Relaxed point defects in AgGaTeS (Cc)

Each is one defect in a periodic cell, named by the atoms that it adds and removes. Nearby atoms may have rearranged, and its site needn't be the most stable one. Unless it was free, the lattice is the bulk crystal's, which may come from another functional.

One Ag vacancy (Ag15Ga16S16Te16), relaxed in r2SCAN+rVV10:
63
Lattice="-8.5185 -8.545 -0.0074 -8.5185 8.545 -0.0074 25.0919 0 -11.1174" pbc="T T T"
Ga 16.89 -3.381 -11.073
Ag 20.819 -2.997 -11.093
Ag 16.56 1.302 -11.108
Ga 16.886 5.259 -11.072
Te 8.454 -0.97 -9.915
S 16.693 -5.255 -9.789
Te 12.677 -5.406 -9.74
Te 16.945 -1.13 -9.74
S 12.465 -0.895 -9.705
Te 12.684 3.134 -9.72
S 16.723 3.403 -9.693
S 12.478 7.657 -9.7
Ag 6.152 -1.279 -8.414
Ga 10.565 -0.95 -8.381
Ag 10.229 2.972 -8.388
Ga 6.393 3.336 -8.382
Ag 10.301 -5.581 -8.324
Ag 14.559 -1.292 -8.322
Ga 14.874 3.344 -8.314
Ga 10.623 7.593 -8.332
Te 2.146 -3.17 -6.969
Te 10.649 -3.148 -6.965
Te 6.403 1.123 -6.974
Te 6.41 -7.416 -6.947
S 6.188 -3.35 -6.938
S 1.923 0.871 -6.921
S 10.443 0.879 -6.945
S 6.184 5.143 -6.933
Ag -0.245 -2.973 -5.556
Ga 8.6 0.941 -5.562
Ga 4.33 5.21 -5.554
Ag 4.004 -7.25 -5.55
Ga 4.337 -3.313 -5.541
Ag 8.275 -3 -5.533
Ga 0.078 0.931 -5.525
Ag 4.027 1.278 -5.547
Te 0.142 -5.398 -4.181
Te -4.123 -1.127 -4.179
Te 0.137 3.144 -4.153
Te 4.362 -1.114 -4.133
S -0.087 -0.897 -4.125
S 8.423 -0.884 -4.146
S -4.324 3.393 -4.142
S 4.155 3.376 -4.14
Ag -2.258 -5.57 -2.783
Ag -6.52 -1.274 -2.774
Ga -6.182 3.347 -2.763
Ga -1.937 7.594 -2.76
Ga -1.944 -0.922 -2.728
Ag -2.249 2.889 -2.722
Ga 2.332 3.289 -2.706
Ag 2.003 -1.126 -2.646
S -6.367 -3.369 -1.37
Te -10.388 -3.169 -1.409
Te -1.882 -3.17 -1.391
S -10.633 0.884 -1.372
Te -6.122 1.136 -1.386
S -6.375 5.188 -1.382
S -1.995 0.845 -1.285
Te -6.306 -7.344 -1.169
Ag -12.787 -2.99 -0.011
Ga -12.511 0.928 -0.022
Ga -3.885 0.929 -0.015
